Relaxed structures: P63/mmc Sr(0001) on P63/mmc Zr2N2S(0001)

3 cells of Sr(0001) on 4 of Zr2N2S(0001), with [01-10] along [11-20]; the film is strained by −2.5% and −2.5% in the plane and +0.3% along its normal. The learned potential PET-MAD placed the film on the substrate, for up to three pairs of terminations. DFT then relaxed up to 6 Å on each side of the interface, with the rest of the substrate held and the rest of the film rigid, and the same atoms of each slab alone.

The interface (N32S16Sr12Zr32), relaxed in r2SCAN+rVV10:
92
Lattice="7.2234 0 0 -3.6117 6.2557 0 0 0 50.4" pbc="T T F"
N 1.808 1.052 6.658
N 5.42 1.052 6.658
N 0.002 4.18 6.658
N 3.614 4.18 6.658
Zr 0.002 2.092 7.197
Zr 3.614 2.092 7.197
Zr -1.804 5.22 7.197
Zr 1.808 5.22 7.197
S 0 0.002 9.07
S 3.612 0.002 9.07
S -1.806 3.13 9.07
S 1.806 3.13 9.07
Zr -0.003 2.085 10.966
Zr 3.609 2.085 10.966
Zr -1.809 5.213 10.966
Zr 1.803 5.213 10.966
N 1.806 1.043 11.401
N 5.418 1.043 11.401
N 0 4.17 11.401
N 3.612 4.17 11.401
N 0 2.085 13.143
N 3.612 2.085 13.143
N -1.806 5.213 13.143
N 1.806 5.213 13.143
Zr 1.806 1.043 13.588
Zr 5.418 1.043 13.588
Zr 0 4.17 13.588
Zr 3.612 4.17 13.588
S 0 0 15.483
S 3.612 0 15.483
S -1.806 3.128 15.483
S 1.806 3.128 15.483
Zr 1.806 1.043 17.377
Zr 5.418 1.043 17.377
Zr 0 4.17 17.377
Zr 3.612 4.17 17.377
N 0 2.085 17.822
N 3.612 2.085 17.822
N -1.806 5.213 17.822
N 1.806 5.213 17.822
N 1.806 1.043 19.564
N 5.418 1.043 19.564
N 0 4.17 19.564
N 3.612 4.17 19.564
Zr 0 2.085 20.009
Zr 3.612 2.085 20.009
Zr -1.806 5.213 20.009
Zr 1.806 5.213 20.009
S 0 0 21.904
S 3.612 0 21.904
S -1.806 3.128 21.904
S 1.806 3.128 21.904
Zr 0 2.085 23.798
Zr 3.612 2.085 23.798
Zr -1.806 5.213 23.798
Zr 1.806 5.213 23.798
N 1.806 1.043 24.243
N 5.418 1.043 24.243
N 0 4.17 24.243
N 3.612 4.17 24.243
N 0.002 2.084 26.006
N 3.613 2.086 26.003
N -1.806 5.213 26.002
N 1.809 5.212 26.005
Zr 1.804 1.042 26.394
Zr 5.414 1.045 26.392
Zr 0 4.172 26.39
Zr 3.611 4.173 26.395
S -0.001 0.007 28.398
S 3.607 0.003 28.359
S -1.804 3.141 28.372
S 1.815 3.126 28.389
Zr 5.364 1.094 30.136
Zr 0.066 4.165 30.102
Zr 1.792 1.022 30.195
Zr 3.634 4.196 30.221
N 3.58 2.09 30.846
N -0.041 2.073 30.907
N -1.745 5.197 30.873
N 1.802 5.274 30.887
Sr 6.667 0.205 33.079
Sr 2.925 2.414 33.312
Sr -0.877 4.506 33.26
Sr 4.101 0.279 36.723
Sr 0.447 2.365 36.752
Sr 4.078 4.478 36.767
Sr 6.499 0.312 40.281
Sr 2.887 2.397 40.281
Sr -0.725 4.483 40.281
Sr 4.094 0.315 43.749
Sr 0.482 2.401 43.749
Sr 4.094 4.486 43.749

The strained slab of P63/mmc Sr(0001) alone (Sr12), relaxed in r2SCAN+rVV10:
12
Lattice="7.2234 0 0 -3.6117 6.2557 0 0 0 24" pbc="T T F"
Sr 6.506 0.313 6.767
Sr 2.894 2.398 6.767
Sr -0.717 4.483 6.767
Sr 4.094 0.303 10.236
Sr 0.482 2.388 10.236
Sr 4.094 4.473 10.236
Sr 6.5 0.305 13.764
Sr 2.888 2.39 13.764
Sr -0.724 4.476 13.764
Sr 4.095 0.308 17.233
Sr 0.483 2.394 17.233
Sr 4.095 4.479 17.233
